Relaxed structures from a DFT study of an O vacancy holding one H in amorphous In-Sn-Zn oxide (In:Sn:Zn = 3:1:2)

They can include metastable forms and reference structures, such as a clean host or a free molecule. Learned potentials proposed many of the starting structures, and made any amorphous part.

A periodic cell (HIn30O84Sn10Zn20, charge -1), relaxed in HSE06:
145
Lattice="12.2868 0 0 0 12.2868 0 0 0 12.2868" pbc="T T T"
O 0.504 6.077 0.053
O 8.722 0.816 0.168
In 6.827 7.931 0.176
O 3.444 3.651 0.344
O 10.445 8.286 0.292
O 3.779 9.463 0.422
In 2.201 11.222 0.507
O 4.288 12.219 0.45
O 1.781 1.161 0.654
O 6.993 3.412 0.745
O 10.272 4.906 0.71
O 7.908 6.335 0.92
O 7.048 9.895 0.946
Zn 3.672 1.72 0.989
Zn 11.025 10.179 1.221
Zn 5.218 10.677 1.224
Zn 9.771 6.809 1.381
Sn 3.578 7.726 1.529
O 1.499 8.059 1.528
O 11.042 2.074 1.614
O 5.57 7.557 1.738
O 9.41 11.111 1.734
Zn 4.285 4.525 1.757
Zn 0.79 2.226 1.907
Zn 1.108 6.014 2.088
In 9.295 0.961 2.406
O 4.713 2.464 2.448
Sn 10.696 3.963 2.413
O 0.488 4.173 2.511
O 3.147 5.957 2.539
O 1.785 11.075 2.539
O 7.167 1.03 2.612
Sn 6.763 3.058 2.724
O 8.807 3.213 2.844
In 7.926 9.965 2.841
O 5.815 4.874 2.908
O 11.681 9.488 2.86
In 7.049 6.581 3.03
O 8.704 8.049 3.001
O 10.361 5.964 3.193
O 5.8 10.603 3.18
O 3.334 8.606 3.32
Sn 1.375 9.188 3.275
O 1.649 1.823 3.735
In 10.832 7.901 3.88
O 0.654 7.373 4.058
In 6.215 0.137 4.21
O 10.14 0.798 4.301
In 3.871 2.358 4.34
Zn 4.861 9.243 4.258
O 11.029 3.617 4.379
In 1.76 12.165 4.448
In 4.095 5.92 4.477
O 5.677 7.412 4.497
O 8.152 11.086 4.548
O 4.013 0.325 4.698
O 6.196 2.633 4.71
O 2.988 4.111 4.705
In 0.881 3.619 4.769
O 7.727 5.472 4.832
O 1.808 10.134 4.999
In 9.75 5.053 5.153
In 10.248 11.274 5.186
O 11.02 9.304 5.404
Zn 10.39 2.169 5.67
O 12.242 11.848 5.845
Zn 1.104 6.881 5.934
O 8.074 8.533 5.911
O 5.341 5.164 6.104
O 5.012 9.843 6.13
Sn 6.958 3.88 6.184
O 0.576 5.088 6.198
O 3.217 6.803 6.237
In 6.829 6.967 6.235
O 8.918 3.392 6.262
O 6.268 12.227 6.255
O 12.265 2.443 6.421
In 7.226 10.335 6.386
O 10.197 6.494 6.501
In 0.666 9.992 6.743
In 4.008 11.682 6.736
O 2.263 0.685 6.806
In 9.907 8.552 6.965
O 9.51 10.697 7.052
O 0.403 8.06 7.328
Sn 0.269 0.743 7.517
In 3.969 8.562 7.509
O 7.568 5.487 7.647
O 2.648 10.183 7.584
O 6.15 2.905 7.705
Sn 3.885 5.413 7.724
O 2.743 3.823 7.787
Zn 6.445 0.961 7.876
O 10.57 0.989 7.968
In 0.574 4.041 7.995
O 6.054 7.983 8.036
Zn 3.086 1.939 8.31
In 9.52 5.743 8.388
O 7.302 10.734 8.426
O 4.593 0.458 8.462
O 0.261 11.216 8.6
O 10.824 4.177 8.697
O 9.166 7.844 8.712
In 9.185 11.843 8.734
O 3.122 7.118 8.837
O 0.962 2.017 8.932
O 8.105 1.365 8.999
Zn 9.866 2.492 9.019
Zn 0.983 7.42 9.076
In 6.09 6.037 9.203
Zn 2.031 10.486 9.416
Zn 6.949 2.935 9.487
O 4.455 9.749 9.48
O 0.803 5.485 9.643
Sn 6.426 9.489 9.657
O 11.668 8.35 10.1
O 3.219 1.927 10.345
H 3.746 4.699 10.295
O 7.074 4.643 10.36
O 1.794 8.809 10.449
O 9.788 10.837 10.474
Zn 11.76 11.121 10.535
In 4.572 0.084 10.572
O 9.703 6.071 10.6
Sn 9.822 8.132 10.588
O 5.812 7.657 10.666
In 3.708 8.171 10.71
O 5.806 1.93 10.816
O 2.34 11.83 10.754
Sn 1.328 1.554 10.931
O 6.373 11.144 10.93
O 9.759 3.2 10.95
Zn 4.446 3.326 10.963
In 11.423 4.77 11.016
O 8.024 8.915 10.968
O 11.819 0.717 11.058
In 2.147 5.016 11.401
O 0.706 3.403 11.495
Zn 10.473 1.71 11.965
In 8.394 4.617 11.967
In 0.413 8.207 11.971
In 8.285 11.079 11.972
Zn 7.137 1.744 12.121
O 3.398 6.652 12.098
O 0.213 10.367 12.259

A periodic cell (In30O85Sn10Zn20), relaxed in r2SCAN:
145
Lattice="12.2868 0 0 0 12.2868 0 0 0 12.2868" pbc="T T T"
O 3.579 3.797 0.101
In 6.889 7.966 0.244
O 8.755 0.852 0.252
O 10.51 8.237 0.29
O 3.717 9.461 0.415
O 4.266 12.228 0.442
In 2.205 11.303 0.514
O 1.804 1.261 0.6
O 6.931 3.397 0.728
O 10.337 4.939 0.697
Zn 3.706 1.814 0.839
O 7.908 6.306 0.957
O 7.03 9.937 0.968
Zn 11.036 10.184 1.183
Zn 5.196 10.696 1.231
Zn 9.764 6.808 1.38
Sn 3.559 7.674 1.494
O 1.421 7.844 1.507
O 11.072 2.091 1.599
Zn 4.257 4.533 1.705
O 5.562 7.594 1.775
O 9.435 11.093 1.756
Zn 0.778 2.182 1.93
In 9.277 0.986 2.431
O 4.636 2.544 2.374
Sn 10.683 3.968 2.421
O 0.482 4.227 2.497
O 1.725 11.085 2.528
O 7.122 1.05 2.629
Zn 1.201 6.03 2.647
O 3.197 5.952 2.586
Sn 6.712 3.078 2.725
O 8.771 3.242 2.813
O 11.66 9.421 2.801
O 5.777 4.894 2.926
In 7.903 9.971 2.857
O 8.654 8.032 2.977
In 7.002 6.578 3.083
O 10.274 5.932 3.23
Sn 1.339 9.173 3.229
O 5.766 10.584 3.175
O 3.293 8.608 3.259
O 1.628 1.807 3.701
In 10.741 7.888 3.857
O 0.62 7.325 4.074
In 6.193 0.119 4.219
Zn 4.831 9.212 4.209
O 10.087 0.812 4.334
In 3.837 2.366 4.315
O 10.968 3.546 4.377
In 1.757 12.14 4.473
O 4.027 0.321 4.631
O 2.934 4.143 4.597
In 4.075 5.903 4.616
O 5.628 7.387 4.604
O 8.133 11.094 4.556
O 6.099 2.705 4.736
In 0.841 3.561 4.736
O 7.615 5.435 4.951
O 1.804 10.059 4.975
In 9.691 4.985 5.18
In 10.224 11.245 5.168
O 11.023 9.272 5.358
Zn 10.309 2.126 5.758
O 12.2 11.781 5.791
O 8.166 8.522 5.877
Zn 0.959 6.858 5.994
O 0.439 5.055 6.113
O 5.052 9.825 6.071
Sn 6.835 3.898 6.294
O 2.993 6.827 6.306
In 6.885 7.008 6.334
O 6.259 12.208 6.263
O 12.251 2.383 6.363
O 8.86 3.4 6.393
In 7.281 10.311 6.415
O 5.157 5.252 6.471
O 2.221 0.528 6.633
O 10.091 6.409 6.565
In 0.671 9.937 6.716
In 4.028 11.651 6.681
In 10.029 8.505 7.015
O 9.544 10.657 7.075
Sn 0.282 0.673 7.45
O 2.718 3.522 7.366
O 0.16 8.034 7.362
In 4.086 8.56 7.448
O 2.665 10.085 7.56
O 6.096 2.817 7.762
Sn 3.399 5.329 7.802
O 7.412 5.488 7.787
Zn 6.471 0.883 7.926
O 10.575 1.036 7.879
In 0.568 3.897 7.864
O 6.243 8.124 8.089
Zn 3.208 1.916 8.288
O 4.556 0.428 8.423
In 9.412 5.693 8.445
O 7.284 10.891 8.432
O 0.269 11.181 8.555
O 9.15 7.835 8.729
In 9.227 11.877 8.722
O 1.028 1.928 8.844
O 10.938 4.235 8.81
O 3.961 7.047 8.834
O 1.604 5.558 8.888
O 8.166 1.413 8.991
Zn 9.886 2.511 9.007
Zn 0.743 7.396 9.137
In 5.965 6.114 9.362
Zn 2.044 10.479 9.367
Zn 7.007 2.94 9.483
O 4.514 9.9 9.524
O 4.268 4.728 9.634
Sn 6.509 9.549 9.674
O 11.619 8.663 10.051
O 1.836 8.694 10.232
O 3.277 1.927 10.325
O 7.07 4.638 10.372
O 9.803 10.978 10.506
Zn 11.777 11.064 10.489
In 4.585 12.279 10.534
O 9.648 6.06 10.612
Sn 9.839 8.112 10.593
In 3.78 8.307 10.734
O 2.331 11.809 10.718
O 5.899 1.793 10.766
Zn 4.66 3.268 10.84
O 5.863 7.753 10.751
Sn 1.366 1.568 10.852
O 11.855 0.714 11.024
O 9.738 3.161 10.969
In 11.346 4.679 11.023
O 8.097 8.977 11.024
O 6.429 11.169 10.973
In 2.321 5.083 11.067
O 0.831 3.525 11.182
O 0.478 6.245 11.25
Zn 10.483 1.636 11.949
In 0.457 8.245 11.913
In 8.361 4.602 12
O 3.403 6.678 12.008
In 8.321 11.108 12.01
Zn 7.15 1.712 12.134
O 0.261 10.366 12.255

A periodic cell (HIn30O84Sn10Zn20, charge +1), relaxed in r2SCAN:
145
Lattice="12.2868 0 0 0 12.2868 0 0 0 12.2868" pbc="T T T"
O 3.586 3.786 0.061
O 0.409 6.097 0.134
O 8.725 0.899 0.248
In 6.819 7.932 0.171
O 10.358 8.395 0.278
O 4.336 0.01 0.472
O 3.746 9.584 0.533
In 2.256 11.23 0.56
O 1.811 1.205 0.7
O 6.92 3.508 0.754
O 10.266 4.917 0.8
Zn 3.704 1.83 0.852
O 7.896 6.328 0.945
O 7.072 9.92 0.884
Zn 11.043 10.22 1.173
Zn 5.239 10.721 1.202
Zn 9.779 6.818 1.273
Sn 3.535 7.78 1.424
O 1.487 8.093 1.498
Zn 4.355 4.575 1.595
O 11.062 2.099 1.732
O 5.518 7.542 1.699
O 9.445 11.168 1.742
Zn 0.787 2.234 1.976
Zn 1.04 6.074 2.193
O 4.613 2.633 2.375
O 3.109 5.917 2.381
In 9.285 0.998 2.509
Sn 10.673 4.001 2.534
O 7.11 1.099 2.596
O 0.485 4.203 2.626
O 1.798 11.087 2.594
Sn 6.725 3.135 2.749
O 11.687 9.531 2.825
In 7.935 10.027 2.801
O 8.772 3.241 2.927
O 5.759 4.975 2.917
O 8.688 8.102 2.923
In 7.116 6.612 3.046
O 5.82 10.648 3.124
O 10.203 5.955 3.29
O 3.321 8.466 3.339
Sn 1.365 9.183 3.279
O 1.673 1.888 3.802
In 10.718 7.952 3.764
O 0.559 7.287 3.938
Zn 4.853 9.289 4.124
In 6.176 0.174 4.198
In 4.153 6.115 4.223
In 3.819 2.416 4.293
O 10.139 0.835 4.415
O 11.016 3.668 4.539
O 5.75 7.5 4.503
O 8.189 11.105 4.539
In 1.791 12.157 4.465
O 3.985 0.356 4.664
O 6.066 2.685 4.704
In 0.842 3.64 4.853
O 2.994 4.215 4.927
O 7.593 5.459 4.911
O 1.845 10.062 5.036
In 10.295 11.237 5.192
In 9.616 5.046 5.26
O 11.059 9.238 5.357
Zn 0.915 6.99 5.816
O 0.015 11.845 5.832
Zn 10.319 2.16 5.854
O 3.037 7.008 5.891
O 8.191 8.479 5.873
O 5.025 9.864 5.982
Sn 6.82 3.885 6.237
O 5.126 5.224 6.168
O 6.249 12.221 6.223
O 8.799 3.374 6.345
In 6.819 7.04 6.327
In 7.276 10.287 6.319
O 0.038 2.533 6.521
O 1.079 5.169 6.493
In 4.057 11.647 6.705
O 10.146 6.283 6.768
In 0.719 9.987 6.798
O 2.304 0.633 6.853
Sn 3.2 5.206 6.916
In 10.045 8.405 6.988
O 9.643 10.587 7.087
In 4.044 8.434 7.234
O 0.226 8.037 7.308
Sn 0.309 0.724 7.52
O 2.749 10.031 7.642
O 7.249 5.493 7.679
O 6.135 2.806 7.766
Zn 6.521 0.828 7.919
O 10.594 1.025 7.871
O 6.078 8.284 7.99
O 2.767 3.687 8.054
In 0.532 3.948 8.2
Zn 3.17 1.811 8.346
O 7.306 10.963 8.306
O 4.63 0.35 8.498
O 3.8 6.613 8.465
O 0.324 11.182 8.61
In 9.207 5.64 8.656
O 9.117 7.846 8.721
In 9.304 11.796 8.703
O 10.802 4.188 8.845
O 0.916 1.938 9.012
O 8.236 1.286 9.052
Zn 9.908 2.463 9.137
Zn 0.605 7.374 9.074
In 5.733 5.253 9.226
Zn 7.087 2.762 9.537
Sn 6.448 9.677 9.518
Zn 2.173 10.374 9.483
O 0.862 5.527 9.713
O 4.491 9.623 9.788
O 7.685 4.54 10.027
O 11.628 8.545 10.099
O 1.837 8.53 10.222
In 3.738 7.775 10.306
O 3.234 1.92 10.383
O 9.741 10.652 10.494
Zn 11.805 11.003 10.507
In 4.603 0.104 10.624
Zn 4.512 3.386 10.641
Sn 9.738 8.291 10.565
O 9.768 6.202 10.74
O 5.859 1.914 10.839
O 7.744 8.757 10.802
O 2.353 11.788 10.77
O 5.705 6.844 10.918
O 6.468 11.269 10.854
Sn 1.315 1.483 10.968
O 11.794 0.604 11.117
O 9.848 3.151 11.083
In 11.361 4.759 11.089
O 0.672 3.363 11.523
In 2.02 5 11.534
H 5.161 6.287 11.511
In 0.429 8.201 11.93
In 8.415 4.606 11.99
O 3.329 6.636 11.991
In 8.291 11.198 11.995
Zn 10.54 1.675 12.084
Zn 7.096 1.771 12.236
O 0.287 10.328 12.242

A periodic cell (HIn30O84Sn10Zn20, charge +1), relaxed in HSE06:
145
Lattice="12.2868 0 0 0 12.2868 0 0 0 12.2868" pbc="T T T"
O 3.586 3.814 0.045
O 0.409 6.103 0.131
In 6.821 7.933 0.158
O 8.716 0.882 0.253
O 10.322 8.395 0.275
O 4.355 0.027 0.462
O 3.725 9.609 0.567
In 2.253 11.243 0.567
O 1.817 1.223 0.7
Zn 3.709 1.842 0.846
O 6.957 3.505 0.774
O 10.264 4.905 0.808
O 7.887 6.332 0.933
O 7.085 9.918 0.872
Zn 11.034 10.206 1.173
Zn 5.24 10.72 1.195
Zn 9.769 6.807 1.266
Sn 3.533 7.796 1.423
O 1.491 8.093 1.495
Zn 4.36 4.587 1.59
O 5.515 7.558 1.68
O 11.052 2.101 1.754
O 9.441 11.176 1.751
Zn 0.78 2.222 1.997
Zn 1.05 6.079 2.21
O 4.62 2.648 2.374
O 3.129 5.936 2.391
In 9.282 0.996 2.521
Sn 10.675 4.005 2.542
O 7.118 1.116 2.637
O 0.478 4.202 2.638
O 1.775 11.104 2.597
Sn 6.738 3.146 2.763
O 11.692 9.508 2.813
In 7.945 10.031 2.789
O 8.781 3.244 2.94
O 5.778 4.98 2.908
O 8.67 8.104 2.94
In 7.103 6.63 3.041
O 5.834 10.645 3.118
O 10.209 5.963 3.287
O 3.309 8.503 3.318
Sn 1.362 9.193 3.268
O 1.67 1.883 3.822
In 10.722 7.95 3.754
O 0.561 7.302 3.934
Zn 4.854 9.283 4.115
In 6.167 0.156 4.193
In 4.167 6.083 4.228
In 3.825 2.416 4.28
O 10.123 0.813 4.422
O 11.023 3.694 4.542
O 5.736 7.485 4.499
O 8.183 11.079 4.545
In 1.785 12.155 4.478
O 3.988 0.369 4.664
O 6.062 2.722 4.702
In 0.845 3.631 4.867
O 3.004 4.2 4.93
O 7.586 5.47 4.913
O 1.811 10.07 5.029
In 10.279 11.23 5.216
In 9.605 5.06 5.25
O 11.001 9.226 5.341
Zn 10.322 2.179 5.815
Zn 0.924 6.989 5.811
O 3.049 6.989 5.863
O 8.147 8.477 5.912
O 0 11.835 5.851
O 5.012 9.865 5.977
Sn 6.826 3.896 6.232
O 5.127 5.226 6.184
O 6.239 12.213 6.211
O 8.795 3.384 6.309
In 6.795 7.028 6.333
In 7.248 10.283 6.309
O 0.027 2.521 6.526
O 1.089 5.158 6.487
In 4.055 11.647 6.708
O 2.292 0.609 6.84
O 10.135 6.289 6.754
In 0.736 9.999 6.815
Sn 3.201 5.213 6.919
In 10.009 8.405 6.975
O 9.65 10.582 7.1
In 4.024 8.427 7.208
O 0.247 8.055 7.293
Sn 0.304 0.715 7.528
O 2.767 10.032 7.641
O 7.267 5.494 7.681
O 6.162 2.814 7.75
Zn 6.51 0.839 7.897
O 10.614 0.994 7.933
O 2.764 3.69 8.036
O 6.034 8.259 7.992
In 0.542 3.946 8.202
Zn 3.144 1.806 8.347
O 7.3 10.917 8.294
O 3.711 6.646 8.432
O 4.622 0.348 8.496
In 9.23 5.637 8.649
O 0.352 11.183 8.618
O 9.157 7.824 8.73
In 9.282 11.78 8.704
O 10.813 4.186 8.84
O 8.233 1.268 9.025
O 0.943 1.929 9.004
Zn 0.607 7.384 9.068
Zn 9.939 2.443 9.154
In 5.779 5.241 9.235
Zn 7.108 2.752 9.526
Sn 6.434 9.659 9.514
Zn 2.199 10.373 9.498
O 0.862 5.524 9.713
O 4.497 9.592 9.822
O 7.713 4.529 10.028
O 11.626 8.517 10.128
O 1.841 8.529 10.228
In 3.728 7.746 10.277
O 3.24 1.919 10.388
O 9.736 10.663 10.496
Zn 11.807 11.027 10.518
In 4.618 0.121 10.624
Zn 4.518 3.389 10.636
Sn 9.741 8.272 10.573
O 9.776 6.188 10.743
O 5.874 1.921 10.836
O 7.74 8.74 10.779
O 6.47 11.26 10.835
O 2.362 11.797 10.788
O 5.697 6.85 10.917
Sn 1.328 1.494 10.97
O 11.817 0.624 11.132
O 9.866 3.149 11.087
In 11.368 4.758 11.088
O 0.685 3.373 11.499
In 2.012 5.018 11.538
H 5.147 6.302 11.506
In 0.449 8.207 11.927
In 8.429 4.605 11.988
O 3.325 6.655 11.99
In 8.284 11.196 11.982
Zn 10.54 1.673 12.102
Zn 7.095 1.776 12.25
O 0.287 10.325 12.244

A periodic cell (HIn30O84Sn10Zn20, charge +1), relaxed in r2SCAN:
145
Lattice="12.2868 0 0 0 12.2868 0 0 0 12.2868" pbc="T T T"
O 0.28 10.381 0.001
O 8.817 0.775 0.183
O 0.431 6.117 0.159
In 6.831 7.908 0.22
O 10.506 8.351 0.326
O 4.288 12.253 0.421
O 3.758 9.536 0.499
O 6.751 3.518 0.648
In 2.205 11.318 0.581
O 1.834 1.261 0.681
Zn 3.755 1.871 0.686
O 10.278 4.805 0.705
O 7.958 6.32 0.959
O 6.955 9.899 0.986
Zn 9.867 6.742 1.214
Zn 11.046 10.212 1.225
Zn 5.215 10.799 1.316
Zn 4.475 4.619 1.48
Sn 3.553 7.713 1.517
O 1.506 8.119 1.518
O 11.094 2.075 1.698
O 5.531 7.433 1.725
O 9.403 11.078 1.785
Zn 0.813 2.229 1.995
Zn 1.042 6.051 2.206
O 4.59 2.592 2.295
In 9.259 0.954 2.414
O 3.12 5.864 2.4
Sn 10.667 3.961 2.501
O 7.119 0.997 2.636
Sn 6.69 3.007 2.604
O 0.482 4.178 2.632
O 1.845 11.11 2.612
O 8.75 3.188 2.741
O 5.79 4.898 2.913
O 11.695 9.597 2.904
In 7.861 9.987 2.872
In 7.158 6.547 3.045
O 8.685 8.094 2.984
O 10.226 5.927 3.208
O 5.763 10.648 3.236
O 3.336 8.515 3.349
Sn 1.379 9.202 3.281
In 10.727 7.942 3.736
O 1.68 1.862 3.812
O 0.553 7.28 3.92
In 3.841 2.38 4.232
In 4.21 5.997 4.222
Zn 4.857 9.244 4.243
In 6.224 0.179 4.308
O 10.133 0.79 4.328
O 10.998 3.653 4.511
O 5.764 7.449 4.481
In 1.83 12.152 4.525
O 6.088 2.631 4.644
O 8.165 11.078 4.59
O 4.024 0.345 4.737
In 0.847 3.61 4.853
O 7.657 5.428 4.868
O 3.01 4.144 4.95
O 1.842 10.057 5.042
In 10.293 11.2 5.137
In 9.662 5.048 5.303
O 11.038 9.182 5.386
Zn 10.307 2.114 5.746
Zn 0.96 6.959 5.793
O 3.05 6.953 5.823
O 12.268 11.835 5.818
O 8.137 8.427 5.945
O 5.151 5.195 6.127
O 5.047 9.77 6.126
Sn 6.851 3.873 6.151
O 8.826 3.314 6.309
In 6.766 6.971 6.318
O 6.281 12.174 6.346
In 7.294 10.261 6.381
O 12.282 2.52 6.524
O 1.084 5.118 6.485
O 2.277 0.577 6.842
O 10.185 6.274 6.824
In 0.658 9.964 6.757
In 4.081 11.602 6.78
Sn 3.214 5.177 6.918
In 9.991 8.391 7.011
O 9.629 10.587 7.047
O 0.312 8.004 7.299
In 3.922 8.368 7.317
Sn 0.276 0.715 7.509
O 7.319 5.401 7.61
O 2.692 10.035 7.624
O 6.127 2.788 7.66
O 10.556 0.989 7.891
Zn 6.524 0.898 7.989
O 2.812 3.689 8.129
O 5.949 7.956 8.128
In 0.536 3.95 8.216
Zn 3.152 1.797 8.337
O 3.587 6.572 8.432
O 7.369 10.679 8.407
O 4.631 0.436 8.516
O 0.255 11.186 8.588
In 9.181 5.69 8.704
In 9.29 11.711 8.72
O 9.059 7.891 8.779
O 10.796 4.164 8.932
O 1.004 1.923 8.972
Zn 9.844 2.463 8.997
O 8.16 1.205 9.106
Zn 0.748 7.399 9.067
Zn 6.657 3.502 9.31
In 5.571 6.033 9.336
Zn 2.002 10.465 9.4
O 0.858 5.553 9.701
Sn 6.473 9.495 9.677
O 4.508 10.031 9.687
O 7.573 4.971 10.127
O 11.702 8.536 10.079
O 1.846 8.65 10.247
Zn 4.369 3.59 10.447
O 3.349 1.902 10.456
O 9.846 10.694 10.508
Sn 9.84 8.307 10.586
Zn 11.806 11.097 10.563
In 4.568 12.168 10.572
O 9.881 6.239 10.736
O 5.729 7.749 10.722
O 2.294 11.808 10.757
O 6.074 2.309 10.887
In 3.751 8.482 10.881
O 6.544 11.291 10.88
Sn 1.367 1.547 10.952
Zn 7.899 1.576 11.014
O 9.509 2.982 11.002
O 11.844 0.7 11.081
In 11.4 4.807 11.067
O 7.996 8.934 11.063
O 0.704 3.429 11.452
In 2.065 5.14 11.485
H 6.229 2.798 11.812
In 8.342 4.554 12.033
O 3.351 6.756 11.999
In 0.436 8.233 11.959
Zn 10.578 1.704 12.069
In 8.304 11.051 12.07
O 3.613 3.879 12.254

A periodic cell (HIn30O84Sn10Zn20, charge +1), relaxed in HSE06:
145
Lattice="12.2868 0 0 0 12.2868 0 0 0 12.2868" pbc="T T T"
O 0.28 10.387 0.013
O 8.792 0.77 0.17
O 0.44 6.127 0.165
In 6.843 7.915 0.23
O 10.504 8.351 0.324
O 4.287 12.252 0.409
O 3.743 9.554 0.544
In 2.189 11.341 0.594
O 1.837 1.276 0.678
Zn 3.759 1.873 0.678
O 6.787 3.527 0.659
O 10.279 4.781 0.688
O 7.959 6.33 0.959
O 6.969 9.902 0.982
Zn 9.876 6.724 1.196
Zn 11.04 10.204 1.236
Zn 5.217 10.8 1.321
Zn 4.475 4.622 1.48
Sn 3.555 7.717 1.542
O 1.513 8.124 1.521
O 11.083 2.081 1.701
O 5.534 7.454 1.728
O 9.394 11.089 1.774
Zn 0.801 2.222 2.002
Zn 1.048 6.056 2.229
O 4.6 2.599 2.286
In 9.252 0.956 2.404
O 3.137 5.876 2.419
Sn 10.667 3.967 2.494
Sn 6.704 3.014 2.603
O 0.479 4.173 2.634
O 1.819 11.127 2.617
O 7.124 1.009 2.667
O 8.763 3.179 2.744
O 5.803 4.901 2.904
O 11.696 9.579 2.905
In 7.873 9.997 2.866
O 8.674 8.106 3.018
In 7.158 6.561 3.052
O 10.245 5.94 3.174
O 5.779 10.644 3.24
O 3.328 8.558 3.34
Sn 1.375 9.213 3.273
In 10.73 7.937 3.734
O 1.679 1.854 3.824
O 0.555 7.293 3.918
In 3.848 2.368 4.212
In 4.243 5.954 4.227
Zn 4.874 9.223 4.243
In 6.223 0.165 4.314
O 10.14 0.751 4.299
O 11.011 3.688 4.5
O 5.759 7.42 4.495
In 1.821 12.152 4.541
O 6.083 2.645 4.627
O 8.156 11.055 4.603
O 4.026 0.35 4.738
O 7.662 5.42 4.84
In 0.851 3.593 4.857
O 3.027 4.119 4.948
O 1.808 10.069 5.033
In 10.275 11.191 5.159
In 9.65 5.045 5.31
O 10.992 9.169 5.386
Zn 10.326 2.122 5.66
Zn 0.975 6.947 5.786
O 3.069 6.92 5.79
O 12.245 11.821 5.841
O 8.065 8.404 5.994
Sn 6.876 3.855 6.121
O 5.163 5.18 6.146
O 5.036 9.76 6.133
O 8.829 3.274 6.219
O 6.269 12.165 6.349
In 6.736 6.919 6.356
In 7.264 10.252 6.384
O 12.266 2.495 6.517
O 1.093 5.089 6.47
O 2.261 0.549 6.829
O 10.2 6.285 6.799
In 0.667 9.966 6.766
In 4.078 11.594 6.782
Sn 3.214 5.163 6.9
In 9.929 8.388 6.985
O 9.597 10.584 7.047
O 0.384 8.01 7.29
In 3.895 8.348 7.288
Sn 0.267 0.702 7.519
O 7.422 5.332 7.549
O 6.152 2.805 7.644
O 2.709 10.029 7.616
Zn 6.508 0.924 7.989
O 10.584 0.943 7.982
O 2.814 3.682 8.105
In 0.549 3.946 8.217
O 5.883 7.889 8.158
Zn 3.131 1.785 8.334
O 3.488 6.58 8.394
O 7.363 10.603 8.412
O 4.613 0.429 8.515
O 0.278 11.178 8.591
In 9.212 5.702 8.709
In 9.265 11.684 8.727
O 9.107 7.876 8.783
O 10.819 4.163 8.935
O 1.021 1.915 8.966
Zn 9.889 2.433 9.034
O 8.151 1.154 9.098
Zn 0.773 7.406 9.072
Zn 6.696 3.649 9.229
In 5.405 6.078 9.42
Zn 2.006 10.46 9.398
O 0.874 5.548 9.708
Sn 6.448 9.492 9.705
O 4.494 10.045 9.716
O 7.625 5.037 10.126
O 11.712 8.532 10.101
O 1.85 8.659 10.274
O 3.352 1.895 10.469
Zn 4.385 3.578 10.456
O 9.84 10.689 10.516
Sn 9.852 8.309 10.589
Zn 11.802 11.114 10.575
In 4.541 12.146 10.567
O 9.931 6.252 10.736
O 6.104 2.426 10.837
O 5.694 7.797 10.761
O 2.287 11.809 10.77
In 3.731 8.544 10.95
O 6.531 11.279 10.882
Sn 1.372 1.56 10.954
Zn 7.886 1.591 10.986
O 9.495 2.966 10.987
O 7.995 8.912 11.048
O 11.861 0.716 11.098
In 11.428 4.826 11.061
O 0.717 3.44 11.435
In 2.065 5.162 11.498
H 6.257 2.873 11.762
In 8.349 4.563 12.015
O 3.353 6.78 12.016
In 0.433 8.244 11.971
Zn 10.561 1.702 12.071
In 8.295 11.055 12.059
O 3.608 3.907 12.243
